Relaxed surfaces of Pd7Zr8Hf6 (I4/mmm)

Miller indices refer to the conventional cell with roughly a = 3.3 Å, c = 73.5 Å. A slab's termination, or an adsorbate's site, needn't be the most stable one. Unless it was free, the lattice is the bulk crystal's, which may come from another functional.

A (001) slab (6 Hf, 7 Pd and 8 Zr atoms), relaxed in r2SCAN:
21
Lattice="3.3224 0 0 0 3.3224 0 0 0 50.871" pbc="T T F"
Pd 0 0 7.546
Zr 1.661 1.661 8.952
Hf 0 0 10.965
Zr 1.661 1.661 12.983
Pd 0 0 14.754
Hf 1.661 1.661 16.363
Zr 0 0 18.353
Pd 1.661 1.661 20.112
Hf 0 0 21.73
Zr 1.661 1.661 23.725
Pd 0 0 25.436
Zr 1.661 1.661 27.146
Hf 0 0 29.141
Pd 1.661 1.661 30.759
Zr 0 0 32.518
Hf 1.661 1.661 34.508
Pd 0 0 36.117
Zr 1.661 1.661 37.888
Hf 0 0 39.906
Zr 1.661 1.661 41.919
Pd 0 0 43.325

A (001) slab with H added as an adsorbate (1 H, 24 Hf, 28 Pd and 32 Zr atoms), relaxed in r2SCAN with the first 44 atoms held:
85
Lattice="6.6448 0 0 0 6.6448 0 0 0 50.871" pbc="T T F"
Pd 0 0 6.296
Pd 3.322 0 6.296
Pd 0 3.322 6.296
Pd 3.322 3.322 6.296
Zr 1.661 1.661 7.702
Zr 4.984 1.661 7.702
Zr 1.661 4.984 7.702
Zr 4.984 4.984 7.702
Hf 0 0 9.715
Hf 3.322 0 9.715
Hf 0 3.322 9.715
Hf 3.322 3.322 9.715
Zr 1.661 1.661 11.733
Zr 4.984 1.661 11.733
Zr 1.661 4.984 11.733
Zr 4.984 4.984 11.733
Pd 0 0 13.504
Pd 3.322 0 13.504
Pd 0 3.322 13.504
Pd 3.322 3.322 13.504
Hf 1.661 1.661 15.113
Hf 4.984 1.661 15.113
Hf 1.661 4.984 15.113
Hf 4.984 4.984 15.113
Zr 0 0 17.103
Zr 3.322 0 17.103
Zr 0 3.322 17.103
Zr 3.322 3.322 17.103
Pd 1.661 1.661 18.862
Pd 4.984 1.661 18.862
Pd 1.661 4.984 18.862
Pd 4.984 4.984 18.862
Hf 0 0 20.48
Hf 3.322 0 20.48
Hf 0 3.322 20.48
Hf 3.322 3.322 20.48
Zr 1.661 1.661 22.475
Zr 4.984 1.661 22.475
Zr 1.661 4.984 22.475
Zr 4.984 4.984 22.475
Pd 0 0 24.186
Pd 3.322 0 24.186
Pd 0 3.322 24.186
Pd 3.322 3.322 24.186
Zr 1.661 1.661 25.893
Zr 4.984 1.661 25.893
Zr 1.661 4.983 25.893
Zr 4.984 4.983 25.893
Hf 0 0 27.882
Hf 3.323 0 27.882
Hf 0 3.322 27.883
Hf 3.323 3.322 27.883
Pd 1.661 1.661 29.496
Pd 4.984 1.66 29.498
Pd 1.661 4.983 29.496
Pd 4.984 4.984 29.498
Zr 0.002 3.322 31.255
Zr 3.32 3.322 31.255
Zr 0.002 6.644 31.256
Zr 3.32 6.644 31.256
Hf 1.661 1.66 33.243
Hf 4.984 1.66 33.234
Hf 1.661 4.983 33.243
Hf 4.984 4.983 33.234
Pd 3.344 3.322 34.842
Pd 6.623 3.322 34.842
Pd 3.344 6.643 34.845
Pd 6.623 6.643 34.845
Zr 1.661 1.659 36.594
Zr 4.984 1.662 36.641
Zr 1.661 4.983 36.596
Zr 4.984 4.981 36.641
Hf 0.036 -0.001 38.638
Hf 3.287 -0.001 38.638
Hf 0.05 3.321 38.637
Hf 3.272 3.321 38.637
Zr 4.984 1.677 40.596
Zr 4.984 4.966 40.592
Zr 1.661 1.651 40.747
Zr 1.661 4.988 40.745
Pd 3.415 3.319 42.087
Pd 6.552 3.319 42.087
Pd 3.516 6.639 42.15
Pd 6.452 6.639 42.15
H 1.661 6.639 42.322

A (001) slab with H added as an adsorbate (1 H, 24 Hf, 28 Pd and 32 Zr atoms), relaxed in r2SCAN with the first 44 atoms held:
85
Lattice="6.6448 0 0 0 6.6448 0 0 0 50.871" pbc="T T F"
Pd 0 0 6.296
Pd 3.322 0 6.296
Pd 0 3.322 6.296
Pd 3.322 3.322 6.296
Zr 1.661 1.661 7.702
Zr 4.984 1.661 7.702
Zr 1.661 4.984 7.702
Zr 4.984 4.984 7.702
Hf 0 0 9.715
Hf 3.322 0 9.715
Hf 0 3.322 9.715
Hf 3.322 3.322 9.715
Zr 1.661 1.661 11.733
Zr 4.984 1.661 11.733
Zr 1.661 4.984 11.733
Zr 4.984 4.984 11.733
Pd 0 0 13.504
Pd 3.322 0 13.504
Pd 0 3.322 13.504
Pd 3.322 3.322 13.504
Hf 1.661 1.661 15.113
Hf 4.984 1.661 15.113
Hf 1.661 4.984 15.113
Hf 4.984 4.984 15.113
Zr 0 0 17.103
Zr 3.322 0 17.103
Zr 0 3.322 17.103
Zr 3.322 3.322 17.103
Pd 1.661 1.661 18.862
Pd 4.984 1.661 18.862
Pd 1.661 4.984 18.862
Pd 4.984 4.984 18.862
Hf 0 0 20.48
Hf 3.322 0 20.48
Hf 0 3.322 20.48
Hf 3.322 3.322 20.48
Zr 1.661 1.661 22.475
Zr 4.984 1.661 22.475
Zr 1.661 4.984 22.475
Zr 4.984 4.984 22.475
Pd 0 0 24.186
Pd 3.322 0 24.186
Pd 0 3.322 24.186
Pd 3.322 3.322 24.186
Zr 1.661 1.661 25.894
Zr 4.984 1.661 25.895
Zr 1.661 4.983 25.894
Zr 4.984 4.983 25.895
Hf 0 0 27.885
Hf 3.323 0 27.885
Hf 0 3.322 27.886
Hf 3.323 3.322 27.886
Pd 1.661 1.66 29.5
Pd 4.984 1.66 29.502
Pd 1.661 4.984 29.5
Pd 4.984 4.985 29.503
Zr 0.002 0 31.261
Zr 3.32 0 31.261
Zr 0.002 3.322 31.261
Zr 3.32 3.322 31.261
Hf 1.661 1.661 33.249
Hf 4.984 1.661 33.242
Hf 1.661 4.983 33.248
Hf 4.984 4.984 33.24
Pd 3.347 3.325 34.853
Pd 6.62 3.325 34.853
Pd 3.344 6.641 34.856
Pd 6.623 6.641 34.856
Zr 1.661 1.663 36.594
Zr 4.984 1.659 36.65
Zr 1.661 4.982 36.599
Zr 4.984 4.985 36.652
Hf 0.059 0.004 38.644
Hf 3.263 0.004 38.644
Hf 0.053 3.318 38.634
Hf 3.269 3.318 38.634
Zr 4.984 1.675 40.609
Zr 4.984 4.969 40.6
Zr 1.661 1.646 40.723
Zr 1.661 4.999 40.715
Pd 3.357 3.33 42.072
Pd 6.61 3.33 42.072
Pd 3.534 6.637 42.075
Pd 6.433 6.637 42.075
H 4.984 6.637 43.186

A (001) slab with H added as an adsorbate (1 H, 24 Hf, 28 Pd and 32 Zr atoms), relaxed in r2SCAN with the first 44 atoms held:
85
Lattice="6.6448 0 0 0 6.6448 0 0 0 50.871" pbc="T T F"
Pd 0 0 6.296
Pd 3.322 0 6.296
Pd 0 3.322 6.296
Pd 3.322 3.322 6.296
Zr 1.661 1.661 7.702
Zr 4.984 1.661 7.702
Zr 1.661 4.984 7.702
Zr 4.984 4.984 7.702
Hf 0 0 9.715
Hf 3.322 0 9.715
Hf 0 3.322 9.715
Hf 3.322 3.322 9.715
Zr 1.661 1.661 11.733
Zr 4.984 1.661 11.733
Zr 1.661 4.984 11.733
Zr 4.984 4.984 11.733
Pd 0 0 13.504
Pd 3.322 0 13.504
Pd 0 3.322 13.504
Pd 3.322 3.322 13.504
Hf 1.661 1.661 15.113
Hf 4.984 1.661 15.113
Hf 1.661 4.984 15.113
Hf 4.984 4.984 15.113
Zr 0 0 17.103
Zr 3.322 0 17.103
Zr 0 3.322 17.103
Zr 3.322 3.322 17.103
Pd 1.661 1.661 18.862
Pd 4.984 1.661 18.862
Pd 1.661 4.984 18.862
Pd 4.984 4.984 18.862
Hf 0 0 20.48
Hf 3.322 0 20.48
Hf 0 3.322 20.48
Hf 3.322 3.322 20.48
Zr 1.661 1.661 22.475
Zr 4.984 1.661 22.475
Zr 1.661 4.984 22.475
Zr 4.984 4.984 22.475
Pd 0 0 24.186
Pd 3.322 0 24.186
Pd 0 3.322 24.186
Pd 3.322 3.322 24.186
Zr 1.661 1.661 25.895
Zr 4.984 1.661 25.895
Zr 1.661 4.984 25.895
Zr 4.984 4.984 25.894
Hf 0 0 27.885
Hf 3.322 0 27.885
Hf 0 3.322 27.885
Hf 3.322 3.322 27.885
Pd 1.661 1.661 29.503
Pd 4.984 1.661 29.5
Pd 1.661 4.984 29.5
Pd 4.984 4.984 29.499
Zr 3.325 3.325 31.26
Zr 6.642 3.325 31.26
Zr 3.325 6.642 31.26
Zr 6.642 6.642 31.26
Hf 1.661 1.661 33.233
Hf 4.984 1.661 33.247
Hf 1.661 4.984 33.247
Hf 4.984 4.984 33.251
Pd 0.031 0.031 34.857
Pd 3.291 0.031 34.857
Pd 0.031 3.291 34.857
Pd 3.291 3.291 34.857
Zr 4.984 1.661 36.632
Zr 1.661 4.984 36.632
Zr 4.984 4.984 36.553
Zr 1.661 1.661 36.681
Hf 3.393 3.393 38.643
Hf 6.574 3.393 38.643
Hf 3.393 6.574 38.643
Hf 6.574 6.574 38.643
Zr 1.661 1.661 40.519
Zr 4.984 1.661 40.658
Zr 1.661 4.984 40.658
Zr 4.984 4.984 40.823
Pd 0.114 0.114 42.069
Pd 3.209 0.114 42.069
Pd 0.114 3.209 42.069
Pd 3.209 3.209 42.069
H 1.661 1.661 42.683

A (001) slab (24 Hf, 28 Pd and 32 Zr atoms), relaxed in r2SCAN with the first 44 atoms held:
84
Lattice="6.6448 0 0 0 6.6448 0 0 0 50.871" pbc="T T F"
Pd 0 0 6.296
Pd 3.322 0 6.296
Pd 0 3.322 6.296
Pd 3.322 3.322 6.296
Zr 1.661 1.661 7.702
Zr 4.984 1.661 7.702
Zr 1.661 4.984 7.702
Zr 4.984 4.984 7.702
Hf 0 0 9.715
Hf 3.322 0 9.715
Hf 0 3.322 9.715
Hf 3.322 3.322 9.715
Zr 1.661 1.661 11.733
Zr 4.984 1.661 11.733
Zr 1.661 4.984 11.733
Zr 4.984 4.984 11.733
Pd 0 0 13.504
Pd 3.322 0 13.504
Pd 0 3.322 13.504
Pd 3.322 3.322 13.504
Hf 1.661 1.661 15.113
Hf 4.984 1.661 15.113
Hf 1.661 4.984 15.113
Hf 4.984 4.984 15.113
Zr 0 0 17.103
Zr 3.322 0 17.103
Zr 0 3.322 17.103
Zr 3.322 3.322 17.103
Pd 1.661 1.661 18.862
Pd 4.984 1.661 18.862
Pd 1.661 4.984 18.862
Pd 4.984 4.984 18.862
Hf 0 0 20.48
Hf 3.322 0 20.48
Hf 0 3.322 20.48
Hf 3.322 3.322 20.48
Zr 1.661 1.661 22.475
Zr 4.984 1.661 22.475
Zr 1.661 4.984 22.475
Zr 4.984 4.984 22.475
Pd 0 0 24.186
Pd 3.322 0 24.186
Pd 0 3.322 24.186
Pd 3.322 3.322 24.186
Zr 1.661 1.661 25.894
Zr 4.984 1.661 25.894
Zr 1.661 4.984 25.894
Zr 4.984 4.984 25.894
Hf 0 0 27.884
Hf 3.322 0 27.884
Hf 0 3.322 27.884
Hf 3.322 3.322 27.884
Pd 1.661 1.661 29.499
Pd 4.984 1.661 29.498
Pd 1.661 4.983 29.499
Pd 4.984 4.983 29.498
Zr 0 0 31.257
Zr 3.323 0 31.257
Zr 0 3.322 31.256
Zr 3.323 3.322 31.256
Hf 1.661 1.661 33.24
Hf 4.984 1.661 33.241
Hf 1.661 4.984 33.239
Hf 4.984 4.984 33.241
Pd 0.001 0 34.843
Pd 3.322 0 34.843
Pd 0 3.323 34.843
Pd 3.322 3.323 34.843
Zr 1.661 1.661 36.625
Zr 4.984 1.661 36.623
Zr 1.661 4.984 36.625
Zr 4.984 4.984 36.624
Hf 0 0 38.641
Hf 3.322 0 38.641
Hf 3.323 3.323 38.641
Hf 6.644 3.323 38.641
Zr 1.661 1.662 40.654
Zr 4.984 1.661 40.659
Zr 1.661 4.984 40.654
Zr 4.984 4.984 40.66
Pd 0.004 0 42.064
Pd 3.318 0 42.064
Pd 0.003 3.323 42.063
Pd 3.319 3.323 42.063
